Crystal record: Cu2AlN2I (I-4m2)

The formula and the starting structure were drawn at random, so another structure may well be more stable.

How was it computed?
We optimised the atoms and lattice with plane-wave PBE in Quantum ESPRESSO, keeping the symmetry. For comparison we relaxed it with the machine-learned potential PET-OMAD-S.

Computing times, on virtual CPUs of a shared server
Method | k-points | One run
PBE (Quantum ESPRESSO) | 10×10×10 | 79 s on 4 CPUs
PET-OMAD-S | n/a | under 1 s on 1 CPU
One run is the wall time to compute the 6-atom cell from scratch, at fixed geometry with those k-points, plus any analysis of its bands, orbitals and charges, which differs between methods.

The density of states is a broadened average over interpolated bands, and can be 20% or more from the value at the Fermi level itself. The formation energy's elemental references include the I2 molecule.

Where are the atoms?
The crystal is tetragonal (I-4m2). Its primitive cell in JSON:
{"lattice_angstrom": [[0.0, -3.8199, 0.0], [-3.8199, 0.0, 0.0], [1.91, -1.91, -5.6652]], "species": ["N", "N", "Al", "Cu", "Cu", "I"], "fractional": [[0.697, 0.303, 0.6059], [0.303, 0.697, 0.3941], [0.75, 0.75, 0.5], [0.5, 0.5, 0.0], [0.25, 0.25, 0.5], [0.0, 0.0, 0.0]]}

What does the calculation predict?
Method | Formation energy (eV/atom) | Volume per atom (Å³) | Bulk modulus (GPa) | Density of states at E_F (states/eV per atom)
PBE | 0.062 | 13.78 | n/a | 0.25
PET-OMAD-S | −0.063 | 13.04 | 133 | n/a

It has no band gap in PBE, and the states at the Fermi level are mainly Cu d and N p.

What is known of its stability?
At 0 K, PET-OMAD-S finds no imaginary vibration in a supercell of 48 atoms. In PBE it is unstable against its elements.